Relaxed surfaces of CaPb2O2Br2 (Pnma)

Miller indices refer to the conventional cell with roughly a = 12.2 Å, b = 5.7 Å, c = 9.8 Å. A slab's termination, or an adsorbate's site, needn't be the most stable one. Unless it was free, the lattice is the bulk crystal's, which may come from another functional.

A (101) slab (16 Br, 8 Ca, 16 O and 16 Pb atoms), relaxed in r2SCAN+rVV10:
56
Lattice="5.8733 0 0 0 15.501 0 0 0 32.0047" pbc="T T F"
Br 4.405 11.755 7.742
Pb 4.405 14.041 9.437
Br 4.405 5.725 9.486
Pb 1.468 11.724 9.457
Br 1.468 0.871 10.157
Pb 4.405 2.826 10.461
O 0.01 12.922 10.664
O 2.927 12.922 10.664
Ca 1.468 5.383 11.299
Pb 4.405 7.989 11.577
O 0.011 3.702 11.888
O 2.925 3.702 11.888
Br 1.468 10.064 11.912
Ca 1.468 13.992 12.057
Ca 4.405 12.017 12.226
Br 4.405 0.279 12.296
O 0.004 6.662 12.545
O 2.933 6.662 12.545
Pb 1.468 2.323 12.822
Ca 4.405 4.918 13.168
O 0.012 13.05 13.664
O 2.925 13.05 13.664
Pb 1.468 7.631 13.93
Br 4.405 9.598 14.18
Pb 1.468 11.875 14.816
Br 1.468 4.807 14.942
Pb 4.405 14.238 14.851
Br 4.405 2.62 15.216
Br 1.468 14.167 16.789
Br 4.405 11.98 17.062
Pb 1.468 2.549 17.154
Pb 4.405 4.913 17.189
Br 1.468 7.19 17.825
Pb 4.405 9.156 18.075
O 2.948 3.738 18.341
O 5.861 3.738 18.341
Ca 1.468 11.87 18.837
Pb 4.405 14.464 19.182
O 2.94 10.126 19.46
O 5.869 10.126 19.46
Br 1.468 1.007 19.709
Ca 1.468 4.77 19.778
Ca 4.405 2.796 19.948
Br 4.405 6.724 20.093
O 2.948 13.085 20.116
O 5.862 13.085 20.116
Pb 1.468 8.798 20.428
Ca 4.405 11.405 20.706
O 2.947 3.865 21.341
O 5.863 3.865 21.341
Pb 1.468 13.961 21.544
Br 4.405 0.416 21.847
Pb 4.405 5.063 22.547
Br 1.468 11.062 22.519
Pb 1.468 2.746 22.567
Br 1.468 5.033 24.263

A (100) slab (8 Br, 4 Ca, 8 O and 8 Pb atoms), relaxed in r2SCAN+rVV10:
28
Lattice="5.8733 0 0 0 10.005 0 0 0 26.0046" pbc="T T F"
Pb 4.405 6.525 7.606
Br 4.405 3.351 7.871
Br 4.405 9.305 8.471
O 0.023 6.222 9.183
O 2.914 6.222 9.183
Ca 1.468 4.433 9.289
Pb 1.468 7.928 9.499
Pb 4.405 2.116 10.624
Ca 4.405 5.516 10.878
O 0.02 3.768 10.955
O 2.917 3.768 10.955
Br 1.468 0.577 12.027
Br 1.468 6.804 12.183
Pb 1.468 3.572 12.605
Pb 4.405 8.575 13.4
Br 4.405 1.801 13.821
Br 4.405 5.579 13.978
O 2.956 8.771 15.049
O 5.853 8.771 15.049
Ca 1.468 0.513 15.126
Pb 1.468 7.118 15.381
Pb 4.405 2.925 16.506
Ca 4.405 9.436 16.716
O 2.96 1.219 16.822
O 5.85 1.219 16.822
Br 1.468 4.303 17.534
Br 1.468 8.353 18.134
Pb 1.468 1.523 18.398

A (201) slab (24 Br, 12 Ca, 24 O and 24 Pb atoms), relaxed in r2SCAN+rVV10 with the first 59 atoms held:
84
Lattice="5.8733 0 0 0 23.2504 0 0 0 34.4678" pbc="T T F"
Ca 4.405 1.712 11.927
Br 1.468 23.203 12.393
Br 4.405 8.371 12.605
Pb 4.405 21.013 12.559
O 0.012 3.212 12.845
O 2.925 3.212 12.845
Ca 1.468 18.491 13.042
Pb 4.405 15.631 13.112
Br 1.468 13.679 13.457
Pb 4.405 4.766 13.561
Pb 4.405 11.27 13.673
O 2.948 20.017 13.914
O 5.861 20.017 13.914
O 0.012 17.008 14.129
O 2.925 17.008 14.129
Pb 1.468 2.503 14.37
Pb 1.468 9.008 14.482
Br 4.405 0.095 14.586
Pb 1.468 21.393 14.932
Ca 4.405 18.533 15.002
O 2.948 10.562 15.199
O 5.861 10.562 15.199
Br 1.468 5.403 15.439
Pb 1.468 16.011 15.485
Br 4.405 13.821 15.651
Ca 1.468 12.061 16.116
Br 4.405 3.412 16.37
Br 1.468 18.973 16.768
Ca 4.405 10.323 17.022
Br 1.468 8.563 17.487
Pb 4.405 6.373 17.654
Br 4.405 16.981 17.7
O 0.012 11.822 17.94
O 2.925 11.822 17.94
Ca 1.468 3.851 18.137
Pb 4.405 0.991 18.207
Br 1.468 22.29 18.552
Pb 4.405 13.377 18.656
Pb 4.405 19.881 18.768
O 2.948 5.377 19.009
O 5.861 5.377 19.009
O 0.012 2.368 19.224
O 2.925 2.368 19.224
Pb 1.468 11.114 19.465
Pb 1.468 17.618 19.577
Br 4.405 8.705 19.681
Pb 1.468 6.753 20.027
Ca 4.405 3.894 20.097
O 2.948 19.173 20.294
O 5.861 19.173 20.294
Br 1.468 14.013 20.534
Pb 1.468 1.372 20.579
Br 4.405 22.432 20.746
Ca 1.468 20.672 21.211
Br 4.405 12.022 21.465
Br 1.468 4.333 21.863
Ca 4.405 18.934 22.117
Br 1.468 17.174 22.582
Pb 4.405 14.984 22.749
Br 4.405 22.98 8.006
Pb 4.405 2.571 8.61
Pb 1.468 0.414 9.47
O 0.036 2.008 10.115
O 2.901 2.008 10.115
Br 4.405 5.116 10.475
Ca 1.468 3.54 11.093
Br 4.405 18.229 11.275
O 2.943 20.435 23.027
O 5.867 20.435 23.027
Pb 4.405 9.682 23.22
Ca 1.468 12.461 23.252
Br 1.468 8.029 23.363
Pb 4.405 21.983 23.698
O 2.948 14.008 24.082
O 5.862 14.008 24.082
O 2.964 11.007 24.355
O 5.846 11.007 24.355
Pb 1.468 19.815 24.57
Br 4.405 17.309 24.734
Pb 1.468 15.304 25.14
Ca 4.405 12.594 25.188
Br 1.468 22.572 25.331
Pb 1.468 9.941 25.555
Br 1.468 12.827 26.953
